Relaxed structures from a DFT study of one Sn atom on free-standing monolayer h-BN with a six-atom hole (one ring) whose 6 rim atoms each carry one H

They can include metastable forms and reference structures, such as a clean host or a free molecule. Learned potentials proposed many of the starting structures, and made any amorphous part.

A slab (B33H6N33Sn), relaxed in r2SCAN+rVV10:
73
Lattice="14.9964 0 0 -7.4982 12.9873 0 0 0 14" pbc="T T F"
H 1.493 0.847 5.595
H 13.5 0.847 5.599
B 2.527 1.44 5.7
B 12.466 1.44 5.703
H -0.001 1.932 5.682
N 2.507 2.872 5.72
N 12.486 2.872 5.722
N 3.75 0.711 5.756
N 6.249 0.705 5.787
N 8.744 0.705 5.789
N 11.244 0.711 5.76
B 5.004 1.428 5.772
B 7.497 1.426 5.789
B 9.99 1.428 5.775
N 5.001 2.871 5.767
N 7.497 2.869 5.79
N 9.992 2.871 5.769
B -1.272 3.606 5.811
B 1.269 3.606 5.81
B 3.758 3.596 5.763
B 6.25 3.591 5.79
B 8.743 3.591 5.791
B 11.235 3.596 5.764
N -1.255 5.039 5.813
N 1.253 5.039 5.813
N 3.751 5.035 5.799
N 6.248 5.033 5.811
N 8.745 5.033 5.811
N 11.243 5.035 5.799
B -2.506 5.759 5.812
B -0.001 5.758 5.826
B 2.503 5.759 5.812
B 5 5.755 5.819
B 7.497 5.752 5.827
B 9.994 5.755 5.819
N -2.501 7.197 5.825
N -0.001 7.197 5.829
N 2.498 7.197 5.825
N 4.997 7.195 5.843
N 9.996 7.195 5.842
B -3.75 7.917 5.837
B -1.251 7.919 5.828
B 1.248 7.919 5.829
B 3.747 7.917 5.839
N -3.746 9.355 5.841
N -1.25 9.36 5.823
N 1.247 9.36 5.824
N 3.743 9.355 5.844
B -2.499 10.082 5.824
B -0.001 10.082 5.816
B 2.496 10.082 5.826
N -2.492 11.526 5.803
N -0.001 11.526 5.801
N 2.49 11.526 5.806
B -3.743 12.244 5.804
B -1.248 12.247 5.795
B 1.245 12.247 5.797
B 3.74 12.244 5.809
N -0.001 2.916 5.91
N 7.497 7.194 5.855
B 6.247 7.912 5.864
B 8.747 7.912 5.863
N 6.251 9.355 5.887
N 8.743 9.355 5.885
B 7.497 10.049 5.902
B -4.994 10.079 5.866
B 4.991 10.079 5.87
H 7.497 11.244 5.925
N -4.945 11.496 5.859
N 4.942 11.496 5.866
H -5.815 11.998 5.893
H 5.812 11.998 5.901
Sn -0.002 2.398 8.405

A slab (B33H6N33Sn), relaxed in r2SCAN+rVV10:
73
Lattice="14.9964 0 0 -7.4982 12.9873 0 0 0 14" pbc="T T F"
H 13.345 0.942 5.558
H -0.024 1.982 6.09
B 12.555 1.386 6.358
N -0.016 2.929 6.444
B -1.266 3.663 6.413
N -1.253 5.087 6.434
N 11.246 0.709 6.524
N 12.508 2.891 6.475
B 1.26 3.618 6.534
B -2.506 5.79 6.526
B 0.001 5.788 6.517
N 6.253 0.723 6.649
N 8.752 0.719 6.623
H 1.485 0.868 6.618
B 5.009 1.445 6.648
B 7.507 1.44 6.636
B 10.016 1.428 6.578
B 2.527 1.456 6.617
N 2.503 2.887 6.576
N 5.003 2.887 6.637
N 7.503 2.885 6.638
N 10.005 2.885 6.585
B 3.76 3.613 6.616
B 6.257 3.607 6.647
B 8.755 3.603 6.623
B 11.24 3.613 6.558
N 8.752 5.047 6.648
N 1.249 5.052 6.568
N 3.751 5.051 6.634
N 11.25 5.053 6.569
B 2.503 5.775 6.617
B 9.998 5.771 6.629
N -2.502 7.224 6.584
N 0.001 7.222 6.568
N 2.499 7.213 6.634
B -3.751 7.939 6.65
B -1.251 7.943 6.589
B 1.25 7.941 6.614
N -1.251 9.381 6.627
N 1.246 9.377 6.633
B -0.001 10.102 6.63
B 2.496 10.1 6.648
N -0.004 11.543 6.635
N 2.483 11.536 6.626
B 1.246 12.263 6.624
B 3.733 12.263 6.604
N 3.75 0.729 6.664
N 6.251 5.048 6.665
B 5.003 5.771 6.665
B 7.502 5.767 6.677
N 4.999 7.21 6.69
N 7.499 7.208 6.714
N 9.999 7.211 6.666
B 3.749 7.936 6.671
B 6.248 7.928 6.723
B 8.749 7.927 6.718
N -3.747 9.375 6.692
N 3.745 9.372 6.678
B -4.995 10.095 6.749
B -2.499 10.102 6.665
B 4.993 10.103 6.711
N -2.494 11.545 6.673
N 4.942 11.517 6.682
H 5.798 12.048 6.725
B -3.744 12.261 6.704
B -1.248 12.265 6.65
N 6.252 9.371 6.756
N 8.744 9.37 6.768
B 7.497 10.065 6.795
N -4.946 11.513 6.77
H -5.819 12.011 6.8
H 7.494 11.258 6.851
Sn 13.636 2.006 8.442

A slab (B33H6N33Sn), relaxed in r2SCAN+rVV10:
73
Lattice="14.9964 0 0 -7.4982 12.9873 0 0 0 14" pbc="T T F"
H 7.479 11.247 5.583
H 13.482 0.857 5.671
N 8.731 9.366 5.748
B 7.483 10.058 5.711
H -5.834 11.994 5.721
N 11.229 0.722 5.832
B 12.451 1.455 5.771
H -0.035 1.939 5.824
N -0.013 2.944 5.834
N 12.475 2.882 5.804
B -1.267 3.612 5.829
B 11.227 3.607 5.84
N 11.23 5.047 5.849
B 9.982 5.766 5.849
N 7.484 7.205 5.833
N 9.984 7.206 5.832
B -3.762 7.928 5.838
B 6.234 7.923 5.838
B 8.735 7.923 5.808
N -3.758 9.367 5.827
N 6.238 9.366 5.798
B -5.005 10.087 5.77
B 4.978 10.09 5.837
N -4.954 11.508 5.756
N 6.237 0.716 5.911
N 8.731 0.717 5.884
B 4.996 1.44 5.947
B 7.485 1.438 5.898
B 9.977 1.44 5.861
N 7.484 2.881 5.897
N 9.98 2.882 5.856
B 1.233 3.612 5.937
B 6.238 3.603 5.915
B 8.732 3.603 5.873
N 3.737 5.046 5.919
N 6.235 5.044 5.893
N 8.733 5.044 5.862
N -1.268 5.053 5.861
N 1.238 5.052 5.923
B -2.516 5.769 5.856
B -0.015 5.769 5.889
B 2.486 5.77 5.919
B 4.986 5.766 5.896
B 7.484 5.764 5.864
N -2.513 7.21 5.858
N -0.014 7.211 5.886
N 2.485 7.209 5.897
N 4.984 7.206 5.873
B -1.264 7.931 5.873
B 1.235 7.931 5.891
B 3.733 7.928 5.875
N -1.263 9.372 5.877
N 1.234 9.372 5.887
N 3.73 9.366 5.856
B -2.511 10.092 5.865
B -0.014 10.094 5.888
B 2.483 10.094 5.872
N -2.506 11.537 5.896
N -0.014 11.537 5.895
N 2.477 11.537 5.865
N 4.931 11.506 5.864
H 5.801 12.008 5.887
B -3.755 12.252 5.892
B -1.26 12.258 5.907
B 1.233 12.259 5.882
B 3.728 12.256 5.853
N 3.741 0.718 5.994
N 2.491 2.883 6.019
N 4.987 2.881 5.95
B 3.744 3.609 5.958
B 2.548 1.471 6.144
H 1.493 0.857 6.321
Sn 0.911 0.453 8.417

A slab (B33H6N33Sn), relaxed in r2SCAN+rVV10:
73
Lattice="14.9964 0 0 -7.4982 12.9873 0 0 0 14" pbc="T T F"
Sn 6.791 12.572 5.74
H 4.665 11.352 5.979
N 4.936 11.508 6.964
B 5.008 10.084 7.447
B 3.739 12.282 7.447
N 11.265 0.718 7.618
N 3.765 9.385 7.618
N 6.254 9.397 7.62
B 2.509 10.107 7.647
N 2.512 11.555 7.618
N 8.764 0.731 7.701
B 10.011 1.452 7.676
N 7.519 2.897 7.746
N 10.017 2.892 7.718
B 8.768 3.618 7.729
N 6.268 5.063 7.747
N 8.766 5.061 7.732
B 7.517 5.784 7.73
B 10.017 5.783 7.748
N 5.015 7.225 7.702
N 7.512 7.229 7.719
B 3.765 7.939 7.716
B 6.262 7.944 7.677
N 1.268 9.39 7.745
B 1.26 12.278 7.715
N 6.272 0.734 7.815
B 12.497 1.445 7.823
B 7.515 1.456 7.754
N 5.024 2.9 7.837
N 12.511 2.88 7.817
B 6.27 3.62 7.775
B 11.268 3.613 7.753
N 3.771 5.065 7.816
N 11.265 5.058 7.765
B -2.482 5.782 7.812
B 2.519 5.783 7.836
B 5.018 5.781 7.755
N -2.482 7.225 7.819
N 0.018 7.227 7.83
N 2.518 7.227 7.79
N 10.012 7.227 7.766
B -3.732 7.947 7.812
B -1.233 7.946 7.827
B 1.266 7.945 7.791
B 8.763 7.951 7.754
N -1.23 9.39 7.83
N 8.75 9.395 7.817
B 0.015 10.111 7.79
B 7.5 10.101 7.824
N 0.02 11.554 7.789
B -1.23 12.277 7.835
B 5.025 1.458 7.866
H 0.024 1.946 7.875
N 0.021 2.953 7.914
B -1.231 3.616 7.87
B 1.271 3.624 7.928
B 3.775 3.623 7.866
N -1.235 5.063 7.856
N 1.272 5.069 7.887
B 0.017 5.781 7.86
N -3.731 9.386 7.856
B -4.982 10.113 7.869
B -2.483 10.111 7.86
N -4.93 11.529 7.913
N -2.472 11.555 7.887
H -5.801 12.034 7.871
B -3.725 12.276 7.927
N 3.777 0.742 7.955
N 2.531 2.9 7.956
H 13.471 0.823 8.129
B 2.555 1.475 8.06
H 7.448 11.253 8.134
H 1.537 0.887 8.26

A slab (B33H6N33Sn), relaxed in r2SCAN+rVV10:
73
Lattice="14.9964 0 0 -7.4982 12.9873 0 0 0 14" pbc="T T F"
Sn -0.003 2.385 5.585
N -0.015 2.893 8.082
N 6.236 9.331 8.127
N 8.729 9.331 8.144
B 7.482 10.025 8.122
B 4.976 10.054 8.135
H 7.483 11.22 8.101
N 4.928 11.471 8.129
H 5.797 11.973 8.093
N 6.235 0.681 8.228
N 8.73 0.681 8.214
N 11.229 0.686 8.229
B 4.989 1.404 8.245
B 7.482 1.402 8.221
B 9.975 1.404 8.222
N 4.987 2.847 8.248
N 7.482 2.845 8.221
N 9.978 2.846 8.231
B -1.286 3.582 8.181
B 1.255 3.582 8.19
B 3.744 3.572 8.249
B 6.236 3.567 8.223
B 8.729 3.567 8.216
B 11.221 3.572 8.233
N -1.27 5.015 8.186
N 1.238 5.015 8.191
N 3.736 5.011 8.211
N 6.234 5.008 8.202
N 8.731 5.008 8.2
N 11.228 5.011 8.205
B -2.521 5.735 8.192
B -0.016 5.735 8.177
B 2.489 5.736 8.195
B 4.986 5.731 8.192
B 7.482 5.728 8.187
B 9.979 5.731 8.192
N -2.515 7.173 8.186
N -0.016 7.173 8.177
N 2.484 7.173 8.182
N 4.983 7.17 8.168
N 7.482 7.169 8.163
N 9.982 7.17 8.176
B -3.764 7.893 8.18
B -1.266 7.895 8.182
B 1.234 7.895 8.178
B 3.732 7.893 8.169
B 6.232 7.887 8.151
B 8.732 7.887 8.159
N -3.76 9.331 8.183
N -1.264 9.336 8.191
N 1.232 9.336 8.182
N 3.728 9.331 8.161
B -5.008 10.054 8.166
B -2.513 10.058 8.196
B -0.016 10.058 8.193
B 2.481 10.058 8.176
N -4.96 11.471 8.18
N -2.507 11.501 8.219
N -0.016 11.501 8.208
N 2.475 11.501 8.193
H -5.83 11.973 8.154
B -3.758 12.22 8.224
B -1.263 12.223 8.22
B 1.231 12.223 8.206
B 3.726 12.22 8.184
N 3.735 0.687 8.267
B 2.513 1.417 8.314
B 12.452 1.416 8.279
H -0.016 1.907 8.304
N 2.493 2.848 8.287
N 12.472 2.847 8.265
H 1.478 0.824 8.415
H 13.487 0.822 8.373

A slab (B33H6N33Sn), relaxed in r2SCAN+rVV10:
73
Lattice="14.9964 0 0 -7.4982 12.9873 0 0 0 14" pbc="T T F"
H 7.531 11.25 5.282
H 5.733 12.028 5.34
B 7.534 10.099 5.61
H 1.524 0.934 5.788
N 6.28 9.422 5.79
N 8.778 9.416 5.754
B -4.958 10.143 5.804
N -4.916 11.561 5.807
H -5.789 12.062 5.831
N 3.781 0.781 5.906
B 2.558 1.517 5.915
N 7.531 7.262 5.925
B 6.281 7.978 5.923
B 8.784 7.976 5.885
N -3.71 9.42 5.887
B 5.033 10.14 5.904
B -2.465 10.15 5.936
N -2.462 11.594 5.909
N 5.002 11.596 5.891
B -3.714 12.314 5.869
N 6.28 0.775 5.955
N 8.773 0.776 5.953
N 11.268 0.787 6.024
B 5.033 1.498 5.959
B 7.525 1.498 5.964
B 10.018 1.505 5.988
N 5.032 2.94 6.003
N 7.528 2.94 5.982
N 10.025 2.942 6.045
B 6.281 3.661 6.002
B 8.778 3.661 6.011
N 6.281 5.103 6.016
N 8.78 5.102 6.005
B 7.531 5.821 5.985
B 10.033 5.818 6.016
N 5.033 7.267 6.031
N 10.033 7.26 5.957
B -3.712 7.982 5.962
N -1.215 9.43 6.014
N 3.789 9.436 6.046
B 0.032 10.153 6.03
N 0.03 11.597 5.994
N 2.523 11.6 6.019
B -1.219 12.318 5.952
B 1.272 12.323 5.995
B 3.75 12.337 5.979
N 2.537 2.939 6.053
B 3.786 3.664 6.055
B 11.279 3.651 6.136
N 3.784 5.106 6.094
N 11.281 5.096 6.088
B -2.468 5.822 6.125
B 2.534 5.828 6.126
B 5.033 5.823 6.051
N -2.465 7.264 6.053
N 0.034 7.268 6.126
N 2.536 7.272 6.116
B -1.216 7.987 6.068
B 1.282 7.989 6.109
B 3.785 7.988 6.068
N 1.285 9.434 6.073
B 2.531 10.155 6.05
B 1.283 3.665 6.162
N -1.223 5.104 6.209
N 1.286 5.11 6.165
B 0.03 5.823 6.173
H 0.028 1.99 6.264
N 12.518 2.916 6.308
N 0.033 2.998 6.269
B -1.226 3.658 6.285
B 12.474 1.477 6.441
Sn 6.344 12.922 7.633
H 4.94 12.811 8.718
